Relaxed structures: amorphous Al58Si24Ta18 oxide

A learned potential made each cell by melting and quenching, and DFT then relaxed it at 0 K.

A cell of the glass, with its volume free (Al20O63Si9Ta6), relaxed in r2SCAN+rVV10:
98
Lattice="10.5494 0 0 0 10.5494 0 0 0 10.5494" pbc="T T T"
O 7.792 5.462 0.085
O 4.093 8.195 0.22
O 3.173 1.264 0.461
Al 6.418 4.324 0.496
O 8.974 7.81 0.498
O 5.407 5.918 0.637
O 8.545 0.816 0.818
O 9.79 3.537 0.813
Ta 7.215 7.345 0.79
Si 9.898 0.005 0.991
O 0.531 1.116 1.074
O 2.761 6.066 1.093
Si 4.213 6.885 1.228
Al 8.343 2.487 1.297
O 6.557 9.103 1.429
Si 2.095 1.092 1.637
O 6.926 3.476 2.011
Al 0.281 3.091 2.221
O 1.17 7.565 2.348
O 9.974 9.601 2.318
O 2.271 10.213 2.336
O 1.88 2.446 2.534
O 7.079 6.737 2.516
O 4.539 7.341 2.716
O 0.441 4.813 2.835
Al 1.877 5.98 2.812
O 9.314 2.34 2.93
Si 6.293 9.826 2.86
O 4.854 10.457 3.128
O 7.474 0.364 3.162
Si 0.068 8.391 3.192
O 3.175 5.023 3.388
Al 3.319 9.813 3.65
Al 6.862 4.04 3.7
O 9.542 7.31 3.741
O 8.254 5.037 3.878
Al 5.913 6.988 3.867
O 6.482 8.737 4.096
O 5.588 5.176 4.218
Ta 9.927 5.485 4.345
Ta 8.427 1.393 4.41
Si 4.049 4.621 4.632
O 1.392 6.358 4.638
O 4.223 3.037 4.732
O 3.297 8.356 4.682
O 0.769 8.918 4.664
O 7.278 2.777 4.836
O 2.587 0.343 4.87
O 10.024 0.91 5.231
Si 1.895 7.805 5.182
Al 3.403 1.762 5.492
O 10.049 3.878 5.451
O 7.289 0.262 5.803
Al 1.06 0.516 5.817
Al 6.984 8.95 5.803
O 6.245 7.17 5.873
O 3.639 5.271 6.074
O 8.631 8.554 6.148
O 1.901 2.055 6.386
O 9.865 6.162 6.368
O 4.665 1.105 6.52
O 1.917 7.52 6.84
Al 10.118 4.505 7.047
Si 9.176 7.451 7.126
Al 2.479 5.807 7.215
Ta 6.222 0.808 7.328
O 0.727 10.241 7.394
O 1.254 4.512 7.523
O 6.147 9.363 7.469
O 6.779 2.604 7.747
Ta 6.127 6.792 7.763
Al 1.8 2.816 7.941
O 8.042 6.683 7.989
O 4.388 7.567 7.993
Al 1.543 8.799 8.122
O 5.651 5.078 8.212
O 10.23 8.038 8.189
O 8.688 1.168 8.403
O 9.116 3.97 8.46
O 3.072 9.663 8.507
O 3.452 2.874 8.573
Al 10.345 0.567 8.688
Si 8.09 2.647 8.711
O 0.646 2.038 8.9
Al 4.288 4.38 9.041
O 2.985 5.587 8.962
O 5.312 0.542 9.205
Ta 4.683 9.069 9.168
O 6.358 7.828 9.529
O 1.549 7.961 9.723
Al 4.263 1.878 9.884
Al 10.311 7.921 9.962
O 0.127 5.948 10.075
Al 1.869 6.305 10.144
O 10.247 9.856 10.054
O 7.567 2.963 10.211
Al 9.37 4.78 10.206
O 5.006 3.452 10.368

A cell of the glass, with its volume free (Al21O65Si8Ta7), relaxed in r2SCAN+rVV10:
101
Lattice="10.6135 0 0 0 10.6135 0 0 0 10.6135" pbc="T T T"
Al 2.398 5.067 0.038
O 6.274 7.194 0.056
Al 9.272 10.6 0.233
Al 7.428 5.779 0.26
O 9.102 8.887 0.379
O 8.325 4.242 0.519
O 0.707 7.632 0.622
Al 1.928 0.095 0.673
O 2.744 1.582 0.809
Ta 4.57 2.609 0.879
Al 2.522 7.96 0.864
O 5.39 0.97 0.99
Al 6.617 10.363 1.039
O 0.217 0.176 1.108
Ta 10.048 4.404 1.135
O 3.033 3.976 1.208
O 8.136 0.658 1.423
O 4.194 8.496 1.615
O 5.893 3.699 1.729
Al 5.845 7.473 1.795
O 0.319 2.943 1.885
O 7.177 6.1 2.021
O 9.951 5.948 2.116
O 2.158 9.664 2.204
O 2.246 6.807 2.439
O 6.539 9.09 2.354
Ta 2.1 2.634 2.682
O 4.051 2.337 2.916
O 4.909 6.378 2.873
Al 0.489 7.039 2.871
Si 3.631 9.378 2.905
Al 0.443 10.36 2.891
O 8.254 3.088 2.992
Al 8.299 1.338 3.067
Ta 6.98 4.471 3.114
O 1.462 1.075 3.475
Si 3.507 6.766 3.544
O 0.041 8.68 3.518
O 4.591 10.481 3.497
O 9.511 0.243 3.844
O 6.768 0.979 3.897
O 2.039 3.897 3.951
Al 6.235 9.857 3.994
O 3.432 8.301 4.108
Al 5.223 1.958 4.159
O 0.546 6.067 4.344
O 8.242 5.233 4.406
O 5.729 3.781 4.459
O 7.592 8.897 4.802
O 3.349 5.872 4.885
Ta 9.486 9.262 5.187
Al 1.75 5.016 5.313
O 0.075 3.821 5.54
O 6.098 6.453 5.524
Ta 9.641 5.551 5.575
O 4.695 1.427 5.714
O 9.281 7.445 5.795
O 5.497 9.421 5.8
Ta 4.924 5.07 6.08
Al 6.641 8.018 6.132
O 1.29 1.516 6.352
O 0.499 9.09 6.387
O 2.959 4.135 6.467
Si 5.196 0.222 6.636
Si 0.091 2.668 6.696
O 0.877 5.961 6.707
O 8.966 10.185 6.778
O 9.283 2.048 6.911
O 5.818 3.823 7.224
O 8.819 5.27 7.233
Al 0.834 7.572 7.281
O 3.666 10.541 7.414
O 6.49 0.483 7.503
Si 2.331 0.992 7.482
O 4.582 6.097 7.534
Al 8.124 1.138 7.939
Si 2.395 3.715 7.938
O 7.124 7.721 7.871
O 0.79 3.433 7.973
Al 10.354 9.966 7.954
O 2.358 7.785 8.054
O 2.997 2.226 8.282
Al 8.004 6.228 8.363
O 1.465 10.539 8.378
O 10.405 8.243 8.7
Al 3.041 9.298 8.657
Si 6.374 3.591 8.76
Al 3.614 6.746 8.79
O 7.513 2.508 8.869
O 4.558 8.381 8.867
O 2.867 4.848 8.963
O 9.385 0.361 9.121
O 6.873 5.133 9.213
Al 6.223 8.414 9.357
O 5.129 3.249 9.781
O 8.898 6.571 9.925
O 6.807 9.849 10.043
Si 9.999 7.797 10.284
O 2.564 9.412 10.343
O 0.671 4.928 10.489
O 3.188 6.637 10.522

A cell of the glass, with its volume free (Al20O63Si9Ta6), relaxed in r2SCAN+rVV10:
98
Lattice="10.7019 0 0 0 10.7019 0 0 0 10.7019" pbc="T T T"
O 6.954 7.475 0.058
O 7.106 9.892 0.294
Al 10.377 2.074 0.357
Al 1.5 6.048 0.492
Al 6.306 0.731 0.663
O 9.514 8.445 0.725
O 9.08 3.162 0.834
O 2.9 9.149 0.808
O 6.482 4.59 0.855
O 10.543 5.762 0.889
Ta 4.396 5.259 1
Si 3.436 10.679 0.972
O 0.866 3.177 1.135
O 10.336 0.565 1.218
O 3.847 3.52 1.321
Ta 7.854 8.451 1.496
Al 7.508 3.398 1.643
O 4.93 0.221 1.715
O 2.408 0.962 1.715
Al 2.412 2.668 1.799
Al 10.204 4.281 1.809
O 2.604 6.103 1.864
O 6.802 1.819 1.985
O 5.15 6.328 2.34
O 8.343 6.812 2.31
O 8.668 9.876 2.698
O 8.507 4.333 2.873
Ta 10.546 0.018 2.959
O 1.332 9.687 3.222
Al 5.402 1.243 3.276
O 6.633 8.569 3.347
O 0.286 4.383 3.414
Si 8.38 5.805 3.538
O 2.373 2.949 3.616
Al 2.741 6.487 3.583
O 0.104 1.729 3.717
O 5.012 2.904 3.659
O 3.788 7.943 3.802
Al 5.499 7.201 3.856
O 3.946 0.326 4.033
Si 0.811 3.109 4.208
O 3.554 5.137 4.348
O 6.97 5.986 4.295
O 6.606 0.538 4.439
O 1.351 7.197 4.39
Si 3.781 3.536 4.456
Ta 7.689 9.795 4.46
O 9.53 6.277 4.576
Ta 2.981 9.6 4.562
O 9.616 10.308 4.788
Si 0.162 6.772 5.36
O 5.457 7.151 5.732
O 0.743 3.209 5.807
O 1.627 10.08 5.778
O 3.593 2.878 5.871
Al 6.718 5.96 6.031
O 7.733 8.831 6.052
O 4.043 9.243 6.127
Al 10.679 9.85 6.115
O 10.313 8.068 6.298
O 6.1 4.426 6.376
O 0.732 5.751 6.456
O 8.212 6.198 6.995
Si 0.756 4.251 7.071
Al 8.704 7.907 7.184
Ta 4.571 7.91 7.385
O 10.241 0.067 7.474
O 6.653 2.112 7.455
Al 3.281 2.503 7.489
O 3.569 6.391 7.632
Si 6.084 3.596 7.727
O 4.427 0.99 7.828
O 2.01 1.275 7.898
O 2.144 3.998 7.906
O 10.1 4.124 7.91
O 4.544 3.597 8.342
Al 8.691 4.999 8.275
O 6.172 7.667 8.314
Si 5.991 0.966 8.424
O 6.525 10.168 8.361
Si 0.568 0.681 8.522
Al 3.156 0.033 8.649
O 3.418 8.92 8.716
O 7.082 4.399 8.764
Al 3.531 5.05 8.755
O 8.829 8.312 8.869
O 1.34 10.169 9.32
O 10.597 1.787 9.416
Al 7.122 8.836 9.389
O 8.704 5.877 9.779
O 6.207 1.597 9.898
O 5.029 5.737 9.928
Al 2.1 8.755 10
O 0.994 7.386 10.073
O 3.708 0.545 10.205
Al 6.866 5.704 10.175
O 2.726 5.221 10.299
Al 9.852 7.154 10.295

A cell of the glass, with its volume free (Al21O65Si8Ta7), relaxed in r2SCAN+rVV10:
101
Lattice="10.7644 0 0 0 10.7644 0 0 0 10.7644" pbc="T T T"
O 0.347 9.536 0.004
O 10.18 5.458 0.098
O 4.725 1.925 0.236
O 2.807 6.211 0.263
O 9.048 7.905 0.506
Al 7.875 0.522 0.582
O 0.161 3.201 0.694
Ta 7.009 7.795 0.76
O 2.95 9.007 0.82
O 7.403 9.717 1.127
Si 10.325 8.716 1.193
O 1.129 0.846 1.28
O 6.539 3.868 1.323
O 0.586 7.476 1.424
Al 5.051 2.837 1.641
Al 10.75 5.782 1.857
Al 2.986 5.743 1.977
O 6.754 6.317 1.966
O 7.322 1.196 2.114
Al 0.494 2.235 2.062
Al 4.097 8.851 2.139
O 3.822 4.142 2.238
O 9.954 9.655 2.412
O 4.787 10.598 2.387
Al 7.574 4.78 2.54
O 1.443 5.238 2.523
O 5.921 8.475 2.468
Al 6.543 10.252 2.615
O 9.328 5.291 2.712
O 3.772 7.121 2.705
O 4.169 1.981 3.124
O 10.096 1.644 3.291
O 1.576 2.763 3.348
O 8.228 7.937 3.378
Si 3.146 3.231 3.5
O 8.095 3.346 3.507
Al 8.29 1.595 3.6
Al 6.65 7.151 3.646
Si 3.889 0.24 3.826
O 3.379 9.341 3.753
O 7.583 10.457 4.076
O 7.25 5.548 4.239
Ta 9.521 8.971 4.267
O 2.361 0.7 4.447
O 0.215 7.873 4.369
Al 3.647 7.734 4.459
Ta 0.662 1.432 4.883
O 3.418 3.782 4.942
Ta 8.839 4.619 4.916
O 2.538 6.451 4.939
O 5.425 7.417 4.916
O 4.991 0.294 5.001
O 10.415 10.667 5.125
O 7.678 1.716 5.343
O 10.277 3.208 5.436
Al 6.602 0.301 5.53
Al 0.864 6.58 5.514
O 9.989 5.881 5.574
O 8.662 8.374 5.897
Al 3.084 5.09 6.017
O 3.65 8.321 6.307
O 7.86 4.086 6.466
O 1.404 5.003 6.583
O 1.22 2.031 6.716
Al 5.021 7.184 6.656
Si 7.62 2.506 6.788
O 1.103 7.856 6.882
Al 0.407 3.626 7.012
O 4.368 5.66 6.98
O 7.123 10.292 6.968
Si 2.475 8.75 7.306
O 2.143 10.282 7.258
O 6.223 1.965 7.365
Ta 8.099 8.894 7.633
O 8.896 2.018 7.668
O 5.927 8.057 7.867
Al 2.083 1.077 7.982
Al 10.587 8.021 8.055
O 9.769 9.585 8.101
O 9.044 7.095 8.216
O 3.554 1.9 8.381
O 0.064 3.827 8.742
O 2.824 8.25 8.829
O 5.093 10.446 9.12
Ta 5.238 1.798 9.169
Si 5.74 9.003 9.224
O 1.009 0.961 9.331
Al 8.683 1.848 9.336
O 5.938 3.6 9.352
O 0.355 7.334 9.544
O 7.386 8.977 9.54
O 7.179 1.191 9.91
Al 9.305 6.699 9.928
O 8.664 3.498 10.104
Si 10.277 3.961 10.233
O 7.579 6.105 10.346
Al 7.037 4.373 10.401
Ta 2.049 7.794 10.526
O 9.531 0.853 10.638
O 5.367 8.076 10.566
Si 0.428 0.422 10.684
